Relaxed point defects in AgTaS3 (Cmcm)

Each is one defect in a periodic cell, named by the atoms that it adds and removes. Nearby atoms may have rearranged, and its site needn't be the most stable one. Unless it was free, the lattice is the bulk crystal's, which may come from another functional.

Ag in place of one Ta atom (Ag11S30Ta9, charge -4), loosely relaxed in r2SCAN:
50
Lattice="6.7733 0 -7.7816 1.6933 7.0683 7.7816 1.6933 -7.0683 7.7816" pbc="T T T"
Ag 6.759 0.376 -4.332
Ag 3.613 0.04 -3.99
Ta 6.79 -3.745 -1.978
S 6.775 1.437 -1.972
S 3.391 1.401 -1.949
S 5.106 -2.483 -0.566
S 6.79 4.573 -0.47
Ag 6.433 -0.002 -0.073
Ag 3.158 0.043 0.095
Ag 8.478 -6.691 0.437
S 6.637 -4.753 0.464
S 8.459 2.397 0.547
S 5.079 2.442 0.562
Ta 5.171 -3.367 1.936
Ag 8.466 -3.169 1.939
S 3.345 -1.525 1.939
S 6.585 -1.327 1.904
Ta 3.3 3.697 1.95
S 5.125 5.54 1.945
S 8.467 5.533 1.943
Ta 6.786 3.663 1.967
S 3.392 -4.622 3.321
S 8.48 2.398 3.338
S 5.076 2.461 3.347
S 6.681 -4.675 3.4
S 1.834 2.312 3.422
Ag 6.431 0.049 3.823
Ag 3.196 -0.01 3.86
S 1.681 -2.497 4.355
S 5.089 -2.47 4.442
S 6.784 4.612 4.446
S 3.367 4.584 4.451
S 8.465 -2.439 4.595
Ta 3.374 -3.731 5.811
S 6.739 1.419 5.777
Ta 5.082 3.331 5.832
S 1.698 -5.632 5.855
Ta 6.792 -3.729 5.855
S 3.431 1.42 5.891
Ta 1.682 3.323 5.862
S 1.702 -2.437 7.069
S 5.075 -2.474 7.226
S 3.381 4.615 7.221
Ag 6.973 -0.009 7.811
Ag 3.767 0.053 7.848
S 3.48 -4.678 8.265
S 5.089 2.465 8.317
Ta 3.378 3.666 9.7
S 3.579 -1.331 9.762
Ag 3.754 0.008 11.731

Ag in place of one Ta atom (Ag11S30Ta9, charge -2), relaxed in r2SCAN:
50
Lattice="6.7733 0 -7.7816 1.6933 7.0683 7.7816 1.6933 -7.0683 7.7816" pbc="T T T"
Ag 6.813 -0.024 -3.834
Ta 6.805 -3.68 -1.972
S 6.764 1.49 -1.912
S 5.103 -2.432 -0.562
S 6.788 4.647 -0.475
Ag 3.295 0.063 0.037
Ag 6.524 0.053 0.034
S 6.597 -4.771 0.465
S 5.09 2.517 0.557
S 8.453 2.474 0.55
Ag 8.47 -4.507 1.941
Ta 5.136 -3.267 1.938
S 3.344 -1.457 1.934
S 6.681 -1.406 1.927
Ta 3.336 3.802 1.947
S 8.468 5.638 1.942
Ta 6.786 3.743 1.965
S 5.126 5.612 1.951
S 3.382 -4.552 3.325
S 8.484 2.473 3.334
S 6.597 -4.699 3.388
S 1.875 2.297 3.422
S 5.091 2.482 3.351
Ag 6.531 0.099 3.785
Ag 5.167 -7.012 3.854
Ag 3.284 0.026 3.891
S 1.684 -2.425 4.359
S 5.088 -2.394 4.439
S 3.37 4.637 4.447
S 6.78 4.662 4.443
S 8.473 -2.458 4.535
S 1.71 -5.579 5.797
S 5.085 -5.572 5.832
Ta 3.364 -3.66 5.819
Ta 6.801 -3.66 5.847
S 6.757 1.486 5.782
Ta 5.083 3.384 5.831
S 3.41 1.487 5.885
Ta 1.667 3.389 5.858
S 1.694 -2.459 7.13
S 5.076 -2.395 7.227
S 3.385 4.663 7.224
Ag 6.879 0.02 7.769
Ag 3.663 0.113 7.894
S 3.57 -4.7 8.277
S 5.074 2.485 8.311
S 3.484 -1.408 9.737
Ta 3.377 3.742 9.701
Ag 3.613 0.051 11.633
Ag 3.387 -0.026 15.499

Ag in place of one Ta atom (Ag11S30Ta9, charge -3, atomic moments summing to 0.8 μB), loosely relaxed in r2SCAN:
50
Lattice="6.7733 0 -7.7816 1.6933 7.0683 7.7816 1.6933 -7.0683 7.7816" pbc="T T T"
Ag 6.787 0.392 -4.343
Ag 3.571 0.048 -3.979
Ta 6.788 -3.736 -1.98
S 6.781 1.441 -1.962
S 5.099 -2.471 -0.559
S 6.796 4.585 -0.466
Ag 6.514 -0.005 -0.049
Ag 3.21 0.047 0.081
Ag 8.456 -6.684 0.438
S 6.618 -4.756 0.47
S 8.457 2.408 0.546
S 5.087 2.443 0.57
Ta 5.147 -3.367 1.931
Ag 8.47 -3.223 1.944
S 3.342 -1.514 1.94
S 6.59 -1.364 1.922
S 8.468 5.543 1.943
S 5.129 5.553 1.944
Ta 3.324 3.701 1.953
Ta 6.793 3.678 1.973
S 3.385 -4.625 3.314
S 8.481 2.408 3.339
S 6.659 -4.73 3.423
S 1.854 2.313 3.416
S 5.088 2.463 3.355
Ag 6.428 0.049 3.826
Ag 3.236 -0.011 3.873
S 1.676 -2.483 4.353
S 5.095 -2.477 4.439
S 3.374 4.598 4.444
S 6.782 4.625 4.451
S 8.462 -2.453 4.585
S 1.694 -5.628 5.846
S 5.085 -5.65 5.833
Ta 3.363 -3.726 5.8
S 6.742 1.428 5.784
Ta 5.082 3.344 5.832
Ta 6.803 -3.726 5.866
S 3.426 1.429 5.883
Ta 1.685 3.333 5.865
S 1.704 -2.456 7.084
S 5.071 -2.477 7.226
S 3.384 4.626 7.216
Ag 6.93 -0.012 7.792
Ag 3.749 0.058 7.848
S 3.506 -4.732 8.242
S 5.075 2.466 8.309
S 3.574 -1.365 9.745
Ta 3.37 3.68 9.695
Ag 3.664 0.001 11.711

Ta in place of one S atom (Ag10S29Ta11, charge +1, atomic moments summing to 1.3 μB), loosely relaxed in r2SCAN:
50
Lattice="6.7733 0 -7.7816 1.6933 7.0683 7.7816 1.6933 -7.0683 7.7816" pbc="T T T"
Ag 6.824 -0.036 -3.847
S 3.367 1.312 -1.966
Ta 6.802 -3.752 -1.94
S 6.83 1.428 -1.901
S 5.126 -2.46 -0.517
Ag 3.357 -0.097 -0.012
Ag 0.108 -0.028 0.037
Ag 7.073 0.132 0.142
S 6.702 -4.721 0.483
S 8.381 2.589 0.579
S 5.182 2.531 0.664
Ta 8.501 -3.522 1.648
Ta 5.108 -3.376 1.929
S 6.837 -1.517 1.894
S 5.116 5.553 1.923
S 3.415 -1.473 1.984
Ta 3.348 3.724 1.995
S 8.439 5.571 1.968
Ta 6.774 3.714 2.097
S 6.891 -4.558 3.326
S 3.49 -4.61 3.356
S 8.52 2.43 3.385
S 5.02 2.451 3.446
S 1.503 2.73 3.429
Ag 6.557 0.257 3.666
Ag 3.39 -0.021 3.952
Ta 7.855 -2.328 4.072
S 1.77 -2.503 4.424
S 5.326 -2.345 4.425
S 3.392 4.629 4.488
S 6.783 4.601 4.512
Ta 3.495 -3.801 5.83
S 6.769 1.446 5.832
S 1.723 -5.631 5.858
S 3.401 1.435 5.904
Ta 1.734 3.335 5.865
Ta 5.087 3.345 5.902
Ta 6.719 -3.915 5.955
S 8.482 -2.081 6.394
S 1.766 -2.489 7.143
S 5.071 -2.472 7.281
S 3.414 4.636 7.28
Ag 6.632 -0.094 7.726
Ag 3.478 0.062 7.946
S 3.534 -4.776 8.345
S 5.068 2.423 8.356
Ta 3.424 3.71 9.75
S 3.284 -1.502 9.82
Ag 6.622 -0.045 11.612
Ag 3.223 -0.06 11.727

Ta in place of one S atom (Ag10S29Ta11, charge +3), loosely relaxed in r2SCAN:
50
Lattice="6.7733 0 -7.7816 1.6933 7.0683 7.7816 1.6933 -7.0683 7.7816" pbc="T T T"
Ag 6.655 -0.029 -3.85
Ta 6.742 -3.761 -1.907
S 6.723 1.412 -1.877
S 5.083 -2.473 -0.487
Ag 3.391 -0.156 -0.105
Ag 0.119 -0.073 0.003
Ag 6.814 0.118 0.202
S 6.665 -4.734 0.587
S 8.331 2.52 0.626
S 5.146 2.559 0.592
Ta 8.495 -3.501 1.627
Ta 3.377 3.702 1.946
S 5.096 5.568 1.94
Ta 5.075 -3.322 1.985
S 3.372 -1.48 1.954
S 6.883 -1.489 2.009
S 8.405 5.56 1.961
Ta 6.741 3.707 2.095
S 1.616 2.508 3.322
S 3.45 -4.633 3.379
S 8.434 2.43 3.42
S 4.991 2.472 3.418
S 7.067 -4.203 3.474
Ag 3.523 -0.079 3.931
Ag 6.831 -0.082 3.943
Ta 9.05 -2.348 4.02
S 1.653 -2.512 4.42
S 3.134 4.72 4.414
S 5.038 -2.447 4.485
S 6.705 4.596 4.529
S 5.076 -5.668 5.816
Ta 3.349 -3.736 5.831
Ta 6.632 -3.777 5.899
S 3.444 1.362 5.868
S 6.739 1.42 5.861
Ta 1.722 3.15 5.922
Ta 5.053 3.313 5.907
S 8.415 -2.171 6.365
S 1.672 -2.429 7.145
S 5.033 -2.462 7.27
S 3.358 4.541 7.274
Ag 6.688 -0.075 7.777
Ag 3.493 0.196 7.993
S 3.475 -4.721 8.248
S 5.061 2.427 8.376
S 3.351 -1.49 9.692
Ta 3.362 3.689 9.76
Ag 3.499 0.289 11.433
Ag 6.705 0.012 11.614
S 3.369 1.414 13.626

Ta in place of one S atom (Ag10S29Ta11, charge +5), loosely relaxed in r2SCAN:
50
Lattice="6.7733 0 -7.7816 1.6933 7.0683 7.7816 1.6933 -7.0683 7.7816" pbc="T T T"
S 6.746 -1.458 -5.741
Ag 6.769 -0.003 -3.781
S 3.452 1.394 -1.99
Ta 6.741 -3.804 -1.851
S 6.791 1.531 -1.912
S 5.121 -2.471 -0.441
Ag 3.469 -0.249 -0.171
Ag 0.054 -0.09 0.07
Ag 6.665 0.296 0.224
S 6.429 -4.936 0.572
S 2.091 2.126 0.588
S 8.368 2.632 0.592
S 5.227 2.653 0.59
Ta 8.491 -4.189 1.388
S 5.157 5.606 1.937
Ta 4.982 -3.345 2.027
S 3.362 -1.452 2.019
S 6.701 -1.329 2.006
Ta 3.468 3.774 2.019
Ta 6.807 3.753 2.127
Ta 8.468 -2.145 3.321
S 3.409 -4.623 3.445
S 6.956 -4.258 3.371
S 8.472 2.431 3.442
S 5.023 2.477 3.428
S 1.547 2.829 3.395
Ag 6.478 0.206 3.774
Ag 3.323 -0.104 4.048
S 5.028 -2.476 4.526
S 3.446 4.669 4.522
S 1.682 -2.49 4.578
S 6.785 4.613 4.568
S 8.462 -2.086 5.842
S 6.687 1.434 5.835
S 1.702 -5.662 5.947
Ta 3.376 -3.785 5.931
Ta 6.644 -3.801 5.885
S 3.386 1.457 5.883
Ta 1.844 3.306 5.889
Ta 5.098 3.381 5.922
S 5.053 -2.476 7.302
S 3.368 4.645 7.323
S 1.694 -2.587 7.386
Ag 6.628 -0.182 7.667
Ag 3.547 0.293 8.045
S 4.992 2.468 8.401
S 3.471 -1.3 9.817
Ta 3.366 3.74 9.832
Ag 6.776 0.022 11.608
Ag 3.651 0.174 11.66

Ta in place of one S atom (Ag10S29Ta11, charge +7), relaxed in r2SCAN:
50
Lattice="6.7733 0 -7.7816 1.6933 7.0683 7.7816 1.6933 -7.0683 7.7816" pbc="T T T"
Ag 6.747 -0.005 -3.835
S 3.397 1.388 -1.98
Ta 6.746 -3.775 -1.891
S 6.771 1.471 -1.89
S 5.105 -2.458 -0.455
Ag 3.391 -0.242 -0.146
Ag 6.864 0.181 0.212
S 6.588 -4.897 0.522
S 5.19 2.574 0.616
S 8.364 2.572 0.603
Ta 8.476 -3.812 1.346
S 5.116 5.581 1.947
Ta 4.997 -3.365 2.005
S 3.386 -1.485 2.012
S 6.832 -1.503 2.002
Ta 3.465 3.727 2.025
S 8.431 5.57 1.997
Ta 6.79 3.73 2.105
S 3.439 -4.655 3.429
S 6.99 -4.249 3.375
S 5.016 2.436 3.444
S 8.458 2.411 3.438
S 1.486 2.822 3.373
Ta 8.469 -2.184 3.647
Ag 6.513 0.191 3.723
Ag 5.04 7.015 3.889
Ag 3.379 -0.093 4.009
S 1.67 -2.468 4.485
S 5.047 -2.456 4.531
S 3.433 4.63 4.542
S 6.778 4.596 4.539
S 6.726 1.413 5.841
S 1.704 -5.639 5.865
Ta 6.613 -3.871 5.93
Ta 3.356 -3.741 5.883
S 3.409 1.403 5.898
Ta 1.89 3.201 5.928
Ta 5.113 3.367 5.927
S 8.467 -2.11 6.037
S 1.684 -2.386 7.194
S 5.064 -2.506 7.31
S 3.38 4.587 7.337
Ag 6.648 -0.197 7.666
Ag 1.766 6.965 7.784
Ag 3.593 0.26 8.141
S 3.613 -4.886 8.31
S 5.064 2.417 8.382
S 3.339 -1.485 9.814
Ta 3.366 3.678 9.813
Ag 3.549 0.251 11.488

Ta in place of one S atom (Ag10S29Ta11, charge -1), loosely relaxed in r2SCAN:
50
Lattice="6.7733 0 -7.7816 1.6933 7.0683 7.7816 1.6933 -7.0683 7.7816" pbc="T T T"
Ag 6.667 -0.033 -3.777
Ta 6.747 -3.747 -1.92
S 6.776 1.421 -1.836
S 5.1 -2.438 -0.493
Ag 3.357 -0.111 -0.118
Ag 6.838 0.045 0.168
S 6.648 -4.754 0.533
S 5.197 2.603 0.612
S 8.359 2.612 0.607
Ta 8.476 -3.526 1.613
S 5.093 5.594 1.944
Ta 5.08 -3.347 1.973
S 6.864 -1.544 2.039
S 3.391 -1.44 1.972
Ta 3.393 3.727 1.964
S 8.407 5.616 1.991
Ta 6.773 3.736 2.103
S 3.41 -4.625 3.363
S 6.944 -4.415 3.4
S 5.023 2.45 3.407
S 8.478 2.469 3.401
S 1.56 2.644 3.394
Ag 6.975 0.055 3.86
Ag 3.542 -0.076 3.999
Ta 8.515 -2.491 4.102
S 1.68 -2.471 4.425
S 5.066 -2.451 4.478
S 6.746 4.617 4.526
S 3.403 4.657 4.482
S 1.704 -5.6 5.843
S 5.087 -5.634 5.793
Ta 3.392 -3.736 5.832
S 6.736 1.471 5.831
Ta 6.817 -3.731 5.864
S 3.413 1.431 5.884
Ta 1.689 3.322 5.878
Ta 5.022 3.354 5.888
S 8.472 -1.927 6.424
S 1.683 -2.43 7.146
S 5.062 -2.444 7.267
S 3.368 4.695 7.278
Ag 6.896 -0.082 7.724
Ag 10.106 -0.016 7.796
Ag 3.51 0.041 7.894
S 3.521 -4.731 8.295
S 5.029 2.469 8.365
Ta 3.386 3.753 9.749
S 3.315 -1.525 9.775
Ag 6.611 -0.001 11.646
Ag 3.169 0.085 11.606

Ta in place of one S atom (Ag10S29Ta11, charge -3), loosely relaxed in r2SCAN:
50
Lattice="6.7733 0 -7.7816 1.6933 7.0683 7.7816 1.6933 -7.0683 7.7816" pbc="T T T"
Ag 6.546 -0.106 -3.603
Ta 6.782 -3.752 -2.001
S 6.718 1.551 -1.884
S 5.062 -2.451 -0.603
S 6.982 4.733 -0.402
Ag 3.282 0.102 0.067
Ag 6.709 0.088 0.11
S 6.792 -4.598 0.542
S 8.453 2.196 0.525
S 5.054 2.421 0.528
Ta 5.043 -3.349 1.91
Ta 8.465 -3.317 1.942
S 3.362 -1.518 1.891
S 6.76 -1.49 1.93
Ta 8.48 5.591 1.942
Ta 6.854 3.558 1.96
Ta 3.423 3.723 1.972
S 5.102 5.556 1.991
S 6.77 -4.568 3.346
S 1.673 2.47 3.34
S 3.412 -4.652 3.352
S 8.478 2.195 3.353
S 5.07 2.371 3.377
Ag 5.139 -6.979 3.834
Ag 3.199 0.045 3.773
Ag 6.849 0.01 3.846
S 1.487 -2.342 4.286
S 6.877 4.601 4.341
S 5.043 -2.393 4.422
S 8.459 -2.381 4.503
S 3.403 4.617 4.483
S 1.748 -5.518 5.767
S 5.08 -5.542 5.836
Ta 3.383 -3.672 5.803
S 3.387 1.426 5.797
Ta 5.081 3.304 5.828
Ta 6.776 -3.671 5.86
S 6.774 1.427 5.86
Ta 1.683 3.315 5.882
S 1.701 -2.382 7.16
S 5.116 -2.392 7.242
S 3.288 4.595 7.318
Ag 1.916 6.962 7.487
Ag 3.326 0.009 7.81
Ag 6.892 0.038 7.879
S 3.389 -4.567 8.317
S 5.089 2.368 8.281
S 3.395 -1.489 9.732
Ta 3.306 3.552 9.701
Ag 3.451 0.083 11.559

Ta in place of one S atom (Ag10S29Ta11, charge +2, atomic moments summing to 0.7 μB), loosely relaxed in r2SCAN:
50
Lattice="6.7733 0 -7.7816 1.6933 7.0683 7.7816 1.6933 -7.0683 7.7816" pbc="T T T"
Ag 6.745 -0.082 -3.813
S 3.36 1.317 -1.957
Ta 6.794 -3.757 -1.938
S 6.842 1.422 -1.903
S 5.13 -2.445 -0.514
Ag 3.344 -0.093 -0.002
Ag 0.089 -0.034 0.029
Ag 6.915 0.078 0.103
S 6.689 -4.721 0.48
S 8.388 2.568 0.588
S 5.181 2.526 0.661
Ta 8.462 -3.5 1.631
Ta 5.082 -3.388 1.934
S 6.842 -1.543 1.903
S 5.115 5.567 1.918
S 3.418 -1.476 1.992
Ta 3.395 3.763 2.001
S 8.426 5.568 1.957
Ta 6.781 3.706 2.09
S 6.852 -4.573 3.326
S 3.465 -4.626 3.36
S 4.993 2.442 3.444
S 8.511 2.425 3.388
S 1.395 2.921 3.485
Ag 6.746 0.277 3.639
Ag 3.524 -0.068 3.994
Ta 7.902 -2.374 4.066
S 1.755 -2.508 4.417
S 5.291 -2.376 4.437
S 6.785 4.596 4.501
S 3.43 4.652 4.508
Ta 3.476 -3.787 5.826
S 6.765 1.445 5.828
S 1.718 -5.642 5.855
Ta 6.731 -3.922 5.943
S 3.414 1.444 5.897
Ta 1.802 3.319 5.891
Ta 5.104 3.357 5.9
S 8.512 -2.139 6.395
S 1.764 -2.482 7.133
S 5.102 -2.492 7.277
S 3.424 4.636 7.296
Ag 6.603 -0.104 7.707
Ag 3.494 0.104 7.943
S 3.53 -4.729 8.363
S 5.066 2.426 8.353
S 3.305 -1.47 9.764
Ta 3.417 3.706 9.752
Ag 6.627 -0.034 11.614
Ag 3.213 -0.067 11.705

Ta in place of one S atom (Ag10S29Ta11, charge +4, atomic moments summing to 0.7 μB), loosely relaxed in r2SCAN:
50
Lattice="6.7733 0 -7.7816 1.6933 7.0683 7.7816 1.6933 -7.0683 7.7816" pbc="T T T"
S 6.746 -1.443 -5.725
Ag 6.749 0.006 -3.755
S 3.443 1.391 -2
S 6.78 1.542 -1.88
Ta 6.736 -3.808 -1.844
S 5.129 -2.464 -0.433
Ag 3.522 -0.237 -0.179
Ag 6.73 0.227 0.214
S 6.409 -4.941 0.579
S 2.088 2.109 0.586
S 8.368 2.647 0.591
S 5.205 2.658 0.582
Ta 8.488 -4.217 1.407
S 5.148 5.614 1.925
Ta 4.982 -3.331 2.041
S 3.368 -1.43 2.018
Ta 3.447 3.772 2.02
S 6.749 -1.373 2.053
Ta 6.789 3.763 2.113
S 3.4 -4.608 3.443
S 6.955 -4.279 3.384
Ta 8.568 -2.218 3.364
S 8.471 2.441 3.438
S 5.041 2.502 3.434
S 1.579 2.763 3.399
Ag 5.116 -7.01 3.785
Ag 6.493 0.203 3.778
Ag 3.321 -0.078 4.036
S 5.005 -2.462 4.527
S 3.428 4.68 4.514
S 1.679 -2.485 4.589
S 6.78 4.619 4.573
S 6.676 1.441 5.835
S 1.69 -5.669 5.939
Ta 3.37 -3.798 5.936
Ta 6.646 -3.743 5.862
S 8.445 -2.068 5.875
S 3.394 1.464 5.885
Ta 1.8 3.34 5.873
Ta 5.087 3.392 5.931
S 5.017 -2.48 7.307
S 3.373 4.659 7.324
S 1.687 -2.604 7.393
Ag 6.589 -0.194 7.64
Ag 1.74 6.942 7.82
Ag 3.523 0.236 7.967
S 4.988 2.484 8.412
S 3.486 -1.278 9.799
Ta 3.364 3.755 9.831
Ag 3.665 0.173 11.66

Ta in place of one S atom (Ag10S29Ta11, charge +6, atomic moments summing to 0.7 μB), loosely relaxed in r2SCAN:
50
Lattice="6.7733 0 -7.7816 1.6933 7.0683 7.7816 1.6933 -7.0683 7.7816" pbc="T T T"
Ag 6.75 0.003 -3.827
S 3.419 1.38 -1.988
Ta 6.75 -3.799 -1.877
S 6.78 1.492 -1.899
S 5.117 -2.467 -0.455
Ag 3.441 -0.242 -0.157
Ag 6.819 0.182 0.182
S 6.53 -4.905 0.546
S 5.203 2.582 0.61
S 8.372 2.581 0.591
Ta 8.491 -3.92 1.368
S 5.126 5.58 1.941
Ta 4.985 -3.356 2.015
S 3.372 -1.471 2.009
S 6.772 -1.428 2.014
Ta 3.472 3.729 2.027
S 8.436 5.584 2.003
Ta 6.803 3.735 2.097
S 3.425 -4.64 3.437
S 6.978 -4.249 3.37
S 5.033 2.439 3.444
S 8.461 2.412 3.436
S 1.509 2.825 3.383
Ta 8.448 -2.147 3.548
Ag 6.46 0.175 3.766
Ag 3.323 -0.099 4.02
S 1.67 -2.496 4.507
S 5.028 -2.472 4.534
S 3.451 4.641 4.532
S 6.786 4.595 4.546
S 6.715 1.411 5.845
S 1.704 -5.657 5.886
Ta 3.353 -3.769 5.907
Ta 6.62 -3.843 5.912
S 3.404 1.414 5.897
Ta 1.876 3.245 5.899
Ta 5.116 3.365 5.924
S 8.465 -2.101 5.978
S 5.058 -2.51 7.314
S 1.688 -2.441 7.25
S 3.384 4.604 7.327
Ag 6.664 -0.212 7.657
Ag 1.743 6.939 7.776
Ag 3.579 0.264 8.121
S 3.672 -4.923 8.34
S 5.036 2.432 8.387
S 3.379 -1.443 9.818
Ta 3.366 3.695 9.813
Ag 3.608 0.216 11.54
Ag 6.768 -0.027 11.636

Ta in place of one S atom (Ag10S29Ta11, charge -2, atomic moments summing to 0.7 μB), loosely relaxed in r2SCAN:
50
Lattice="6.7733 0 -7.7816 1.6933 7.0683 7.7816 1.6933 -7.0683 7.7816" pbc="T T T"
Ag 6.537 -0.068 -3.638
Ta 6.777 -3.753 -1.992
S 6.714 1.559 -1.886
S 5.059 -2.443 -0.599
S 6.981 4.712 -0.408
Ag 3.2 0.104 0.06
Ag 6.662 0.061 0.057
S 8.448 2.192 0.527
S 5.038 2.441 0.521
S 6.798 -4.587 0.554
Ta 5.064 -3.342 1.912
Ta 8.465 -3.293 1.94
S 3.28 -1.514 1.896
S 6.741 -1.459 1.929
Ta 8.519 5.598 1.95
Ta 6.837 3.506 1.958
Ta 3.404 3.73 1.971
S 5.171 5.56 1.988
S 6.775 -4.543 3.35
S 1.667 2.486 3.33
S 3.441 -4.645 3.361
S 8.482 2.193 3.352
S 5.059 2.378 3.373
Ag 5.214 -6.979 3.842
Ag 3.034 0.028 3.799
Ag 6.829 -0.034 3.906
S 1.499 -2.377 4.297
S 6.884 4.584 4.343
S 5.041 -2.375 4.422
S 8.463 -2.368 4.502
S 3.407 4.627 4.481
S 1.753 -5.516 5.77
S 5.084 -5.534 5.837
Ta 3.386 -3.66 5.801
S 3.384 1.428 5.79
Ta 5.084 3.309 5.826
Ta 6.775 -3.655 5.861
S 6.779 1.428 5.863
Ta 1.688 3.317 5.875
S 1.698 -2.371 7.16
S 5.117 -2.376 7.243
S 3.292 4.566 7.313
Ag 1.9 6.991 7.52
Ag 3.36 -0.03 7.752
Ag 6.975 0.009 7.848
S 3.386 -4.543 8.314
S 5.112 2.363 8.28
S 3.412 -1.458 9.73
Ta 3.338 3.472 9.702
Ag 3.5 0.059 11.604

Ta in place of one Ag atom (Ag9S30Ta11, charge +4), loosely relaxed in r2SCAN:
50
Lattice="6.7733 0 -7.7816 1.6933 7.0683 7.7816 1.6933 -7.0683 7.7816" pbc="T T T"
S 6.771 -1.173 -6.01
Ag 6.829 0.132 -3.965
Ta 6.734 -3.736 -2.004
S 6.79 1.492 -1.921
S 6.753 4.689 -0.551
S 5.139 -2.494 -0.537
Ag 3.575 -0.088 -0.052
Ag 6.872 -0.033 -0.01
Ta 8.4 -6.348 0.293
S 8.46 2.548 0.535
S 6.71 -4.794 0.561
S 5.094 2.432 0.563
S 6.778 -1.523 1.937
Ta 6.74 3.74 1.929
Ta 5.047 -3.361 1.995
Ta 8.452 -3.382 1.996
S 3.412 -1.455 1.975
Ta 3.411 3.697 1.98
S 3.375 -4.671 3.332
S 8.471 2.482 3.296
S 6.764 -4.612 3.396
S 1.703 2.483 3.399
S 5.101 2.47 3.351
Ag 6.824 -0.003 3.847
Ag 3.438 -0.001 3.94
S 1.682 -2.483 4.417
S 8.443 -2.433 4.426
S 3.397 4.65 4.422
S 6.8 4.67 4.426
S 5.051 -2.457 4.461
S 5.082 -5.623 5.836
Ta 3.409 -3.765 5.786
S 6.766 1.469 5.795
Ta 1.709 3.415 5.847
Ta 5.076 3.391 5.823
Ta 6.792 -3.716 5.86
S 3.385 1.504 5.852
S 1.7 -2.599 7.23
S 3.419 4.695 7.225
S 5.022 -2.546 7.252
Ag 6.647 -0.077 7.688
Ag 3.287 -0.024 7.747
S 5.064 2.467 8.324
S 3.4 -4.915 8.36
S 3.364 -1.548 9.654
S 6.731 -1.457 9.709
Ta 3.432 3.725 9.7
Ag 3.251 -0.221 11.691
Ag 6.756 -0.008 11.673
S 3.371 1.26 13.571

Ta in place of one Ag atom (Ag9S30Ta11, charge +2), loosely relaxed in r2SCAN:
50
Lattice="6.7733 0 -7.7816 1.6933 7.0683 7.7816 1.6933 -7.0683 7.7816" pbc="T T T"
S 6.766 -1.19 -5.988
Ag 3.424 -0.005 -3.915
Ag 6.84 0.103 -3.949
Ta 6.729 -3.733 -1.992
S 6.791 1.459 -1.899
S 6.76 4.673 -0.576
S 5.12 -2.479 -0.539
Ag 3.475 -0.083 -0.047
Ag 6.845 -0.013 0.038
Ta 8.443 -6.234 0.466
S 6.661 -4.721 0.498
S 8.453 2.548 0.542
S 5.079 2.46 0.557
Ta 8.479 -3.44 1.905
S 6.79 -1.536 1.938
Ta 6.721 3.746 1.93
S 5.051 5.611 1.923
Ta 5.087 -3.369 1.991
S 3.412 -1.467 1.969
Ta 3.362 3.716 1.975
S 3.363 -4.668 3.329
S 5.095 2.446 3.338
S 8.471 2.484 3.308
S 6.757 -4.695 3.354
S 1.738 2.361 3.363
Ag 6.812 0.028 3.797
Ag 3.376 0.018 3.905
S 1.679 -2.471 4.405
S 5.08 -2.483 4.447
S 8.456 -2.519 4.397
S 3.384 4.621 4.433
S 6.781 4.658 4.43
S 5.082 -5.639 5.827
Ta 3.418 -3.747 5.786
Ta 6.793 -3.741 5.843
S 6.773 1.455 5.778
Ta 1.698 3.375 5.835
Ta 5.061 3.37 5.83
S 3.401 1.48 5.869
S 1.699 -2.554 7.198
S 5.043 -2.496 7.226
S 3.41 4.676 7.227
Ag 6.696 -0.094 7.665
Ag 3.317 0.026 7.826
S 3.468 -4.732 8.276
S 5.068 2.455 8.328
S 3.365 -1.521 9.703
Ta 3.426 3.727 9.705
Ag 3.219 -0.206 11.768
S 3.383 1.278 13.68

Ta in place of one Ag atom (Ag9S30Ta11, charge +3, atomic moments summing to 0.7 μB), loosely relaxed in r2SCAN:
50
Lattice="6.7733 0 -7.7816 1.6933 7.0683 7.7816 1.6933 -7.0683 7.7816" pbc="T T T"
S 6.771 -1.195 -5.993
Ag 6.83 0.123 -3.961
Ta 6.732 -3.736 -2
S 6.791 1.475 -1.909
S 6.755 4.683 -0.564
S 5.13 -2.489 -0.537
Ag 3.565 -0.071 -0.037
Ag 6.853 -0.023 0.014
Ta 8.425 -6.319 0.37
S 6.689 -4.762 0.523
S 8.456 2.549 0.54
S 5.084 2.451 0.56
Ta 8.465 -3.413 1.948
S 6.787 -1.531 1.936
Ta 6.732 3.744 1.931
Ta 5.063 -3.368 1.994
S 3.415 -1.46 1.972
Ta 3.388 3.708 1.979
S 3.369 -4.671 3.329
S 5.098 2.465 3.345
S 8.47 2.487 3.301
S 6.76 -4.646 3.371
S 1.721 2.437 3.379
Ag 6.826 0.003 3.828
Ag 3.425 -0.002 3.933
S 1.683 -2.476 4.413
S 8.447 -2.478 4.411
S 3.389 4.64 4.429
S 6.79 4.665 4.43
S 5.065 -2.471 4.455
S 5.086 -5.635 5.829
Ta 3.413 -3.761 5.788
Ta 6.79 -3.73 5.85
S 6.766 1.462 5.784
Ta 1.702 3.396 5.842
Ta 5.068 3.383 5.827
S 3.392 1.494 5.858
S 1.697 -2.577 7.211
S 5.032 -2.522 7.24
S 3.412 4.684 7.226
Ag 6.656 -0.07 7.688
Ag 3.292 -0.009 7.773
S 3.429 -4.808 8.308
S 5.069 2.462 8.325
S 3.36 -1.532 9.677
S 6.735 -1.454 9.708
Ta 3.431 3.723 9.703
Ag 3.24 -0.221 11.735
Ag 6.761 -0.012 11.664
S 3.375 1.274 13.619
